Relaxed surfaces of Bi4S2Se (R-3m)

Miller indices refer to the conventional cell with roughly a = 4.2 Å, c = 40.7 Å. A slab's termination, or an adsorbate's site, needn't be the most stable one. Unless it was free, the lattice is the bulk crystal's, which may come from another functional.

A (0001) slab (Bi4S2Se), relaxed in r2SCAN+D4 with the first 3 atoms held:
7
Lattice="4.2059 0 0 -2.1029 3.6424 0 0 0 25.2965" pbc="T T F"
Se 2.103 1.214 10.466
Bi 0 0 12.353
S 0 2.428 13.701
S 0 0 7.225
Bi 0 2.428 8.532
Bi 2.103 1.214 16.354
Bi 0 0 18.123
